Relaxed surfaces of TlFeMo2O8 (P-3)

Miller indices refer to the conventional cell with roughly a = 5.6 Å, c = 7.4 Å. A slab's termination, or an adsorbate's site, needn't be the most stable one. Unless it was free, the lattice is the bulk crystal's, which may come from another functional.

A (0001) slab (4 Fe, 8 Mo, 32 O and 4 Tl atoms), relaxed in r2SCAN+U:
48
Lattice="5.6202 0 0 0.0006 9.7337 0 0 0 29.4446" pbc="T T F"
O 2.804 2.039 7.548
Tl 2.776 4.796 7.536
O 0.001 6.203 7.608
Mo 2.773 1.704 9.24
Mo 5.608 6.429 9.318
O 1.503 0.53 9.649
O 5.26 8.117 9.727
O 4.365 1.112 9.751
O 4.321 5.345 9.922
O 1.603 5.932 9.9
O 2.432 3.301 9.971
Fe 5.612 0.02 10.818
Fe 2.794 4.873 11.148
O 0.316 1.611 12.034
O 1.236 8.705 12.01
O 4.118 9.221 12.061
O 4.001 3.81 12.301
O 1.262 4.38 12.31
O 3.121 6.467 12.265
Mo 2.806 8.184 12.658
Mo 5.616 3.2 12.76
O 2.75 8.334 14.376
O 0.023 3.02 14.471
Tl 0.053 0 14.675
Tl 2.757 4.867 14.77
O 2.786 1.847 14.974
O 0.06 6.267 15.068
Mo 2.814 1.667 16.685
Mo 0.005 6.417 16.787
O 1.547 0.486 17.135
O 4.429 1.056 17.143
O 5.31 8.134 17.18
O 2.494 3.256 17.411
O 4.312 5.38 17.384
O 1.575 5.896 17.435
Fe 0.017 9.728 18.297
Fe 2.818 4.847 18.627
O 0.378 1.565 19.473
O 1.208 8.669 19.544
O 4.11 9.255 19.522
O 4.065 3.755 19.694
O 3.171 6.483 19.718
O 1.307 4.337 19.796
Mo 2.822 8.171 20.127
Mo 0.037 3.162 20.204
O 2.809 8.397 21.837
Tl 0.034 0.071 21.909
O 0.005 2.828 21.896

A (0001) slab (4 Fe, 8 Mo, 32 O and 4 Tl atoms, net moment 0.2 μB), relaxed in r2SCAN+U with the first 22 atoms held:
48
Lattice="5.6202 0 0 0.0006 9.7337 0 0 0 29.1834" pbc="T T F"
O 0.309 1.579 12.187
O 4.023 3.81 12.186
O 1.288 4.344 12.186
O 3.119 6.446 12.187
O 1.213 8.677 12.186
O 4.099 9.211 12.186
Mo 0 3.245 12.738
Mo 2.81 8.111 12.738
O 0 3.245 14.461
O 2.81 8.112 14.461
Tl 0 0 14.722
Tl 2.81 4.867 14.722
O 2.81 1.622 14.984
O 0 6.489 14.984
Mo 2.81 1.622 16.707
Mo 0 6.489 16.707
O 1.521 0.522 17.258
O 4.407 1.057 17.258
O 2.501 3.288 17.258
O 4.332 5.389 17.258
O 1.597 5.924 17.258
O 5.311 8.155 17.258
O 2.792 1.655 7.499
O 0.003 6.451 7.507
Tl 5.612 0.013 7.629
Tl 2.8 4.863 7.633
Mo 2.797 1.633 9.235
Mo 5.617 6.481 9.242
O 1.496 0.521 9.723
O 4.399 1.037 9.725
O 5.314 8.171 9.716
O 2.502 3.314 9.753
O 4.309 5.384 9.751
O 1.602 5.908 9.754
Fe 2.809 4.871 11.132
Fe 5.615 9.729 11.112
Fe 0.007 0.005 18.547
Fe 2.817 4.871 18.548
O 0.396 1.597 19.579
O 4.011 3.724 19.565
O 1.244 4.401 19.586
O 3.206 6.464 19.579
O 1.201 8.591 19.565
O 4.055 9.268 19.586
Mo 0.005 3.238 20.167
Mo 2.816 8.105 20.167
O 5.617 3.248 21.863
O 2.807 8.115 21.863

A (0001) slab (4 Fe, 8 Mo, 32 O and 4 Tl atoms, net moment 0.5 μB), relaxed in r2SCAN+U with the first 22 atoms held:
48
Lattice="5.6202 0 0 0.0006 9.7337 0 0 0 29.1834" pbc="T T F"
O 0.309 1.579 12.187
O 4.023 3.81 12.186
O 1.288 4.344 12.186
O 3.119 6.446 12.187
O 1.213 8.677 12.186
O 4.099 9.211 12.186
Mo 0 3.245 12.738
Mo 2.81 8.111 12.738
O 0 3.245 14.461
O 2.81 8.112 14.461
Tl 0 0 14.722
Tl 2.81 4.867 14.722
O 2.81 1.622 14.984
O 0 6.489 14.984
Mo 2.81 1.622 16.707
Mo 0 6.489 16.707
O 1.521 0.522 17.258
O 4.407 1.057 17.258
O 2.501 3.288 17.258
O 4.332 5.389 17.258
O 1.597 5.924 17.258
O 5.311 8.155 17.258
O 2.782 1.745 7.477
O 0.025 6.372 7.514
Tl 0.002 0.031 7.607
Tl 2.801 4.854 7.624
Mo 2.798 1.659 9.213
Mo 0.008 6.464 9.246
O 1.503 0.53 9.671
O 4.4 1.046 9.673
O 5.321 8.163 9.663
O 2.505 3.326 9.783
O 4.315 5.387 9.782
O 1.617 5.914 9.78
Fe 2.814 4.877 11.146
Fe 5.616 9.729 11.076
Fe 0.003 0 18.543
Fe 2.813 4.867 18.545
O 0.394 1.592 19.577
O 4.003 3.721 19.566
O 1.236 4.402 19.574
O 3.205 6.459 19.577
O 1.194 8.588 19.566
O 4.047 9.268 19.574
Mo 0.002 3.239 20.162
Mo 2.813 8.107 20.162
O 5.618 3.247 21.856
O 2.808 8.115 21.855

A (01-12) slab (8 Fe, 16 Mo, 64 O and 8 Tl atoms), relaxed in r2SCAN+U with the first 40 atoms held:
96
Lattice="11.24 0 0 -0.0013 12.2474 0 0 0 26.963" pbc="T T F"
O 4.331 5 11.383
O 9.951 5 11.383
Mo -0.001 6.209 11.613
Mo 5.619 6.209 11.613
O 1.596 5.425 11.708
O 7.216 5.425 11.708
Fe 2.81 3.868 12.005
Fe 8.43 3.868 12.005
Tl -0.001 9.992 12.005
Tl 5.619 9.992 12.005
O 4.023 2.312 12.302
O 9.643 2.312 12.302
Mo 0 1.528 12.396
Mo 5.62 1.528 12.396
O 1.288 2.737 12.626
O 6.908 2.737 12.626
O 5.31 7.198 13.062
O 10.93 7.198 13.062
O 2.809 11.123 13.197
O 8.429 11.123 13.197
O 0 0.482 13.766
O 5.62 0.482 13.766
O 3.119 4.407 13.901
O 8.739 4.407 13.901
O 1.521 8.868 14.337
O 7.141 8.868 14.337
Mo 2.809 10.077 14.567
Mo 8.429 10.077 14.567
O 4.406 9.293 14.661
O 10.026 9.293 14.661
Tl 2.81 1.613 14.958
Tl 8.43 1.613 14.958
Fe -0.001 7.737 14.958
Fe 5.619 7.737 14.958
Mo 2.809 5.396 15.35
Mo 8.429 5.396 15.35
O 1.213 6.181 15.255
O 6.833 6.181 15.255
O 4.097 6.605 15.58
O 9.717 6.605 15.58
O 2.9 3.609 7.437
O 8.52 3.609 7.437
O 2.934 8.74 8.025
O 8.554 8.74 8.025
O 1.208 1.45 8.268
O 6.828 1.45 8.268
Mo 2.692 2.39 8.614
Mo 8.312 2.39 8.614
O 4.125 1.319 8.662
O 9.745 1.319 8.662
O 1.416 11.058 8.892
O 7.036 11.058 8.892
Tl 2.852 6.362 8.976
Tl 8.472 6.362 8.976
Fe 0.006 0.133 9.077
Fe 5.626 0.133 9.076
Mo 2.814 9.981 9.232
Mo 8.434 9.981 9.232
O 4.36 10.922 9.321
O 9.979 10.922 9.321
O 2.493 3.242 10.171
O 8.113 3.242 10.171
O 5.591 7.231 10.221
O 11.211 7.231 10.221
O 2.572 9.177 10.755
O 8.192 9.177 10.755
O 0.301 0.526 10.939
O 5.921 0.526 10.939
O 2.508 11.079 16.024
O 8.128 11.079 16.024
O 0.236 2.429 16.208
O 5.857 2.429 16.208
O 2.837 4.374 16.742
O 8.457 4.374 16.742
O 0.316 8.363 16.792
O 5.936 8.363 16.792
O 4.069 0.683 17.642
O 9.689 0.683 17.642
Mo 5.615 1.624 17.731
Mo 11.235 1.624 17.731
Fe 2.803 11.472 17.887
Fe 8.423 11.472 17.887
Tl 5.577 5.243 17.987
Tl 11.197 5.243 17.987
O 1.393 0.547 18.071
O 7.013 0.547 18.071
Mo 0.117 9.215 18.349
Mo 5.737 9.215 18.349
O 4.304 10.286 18.301
O 9.924 10.286 18.301
O 1.601 10.156 18.695
O 7.221 10.156 18.695
O 5.494 2.865 18.938
O 11.114 2.865 18.938
O 5.529 7.996 19.526
O 11.149 7.996 19.526
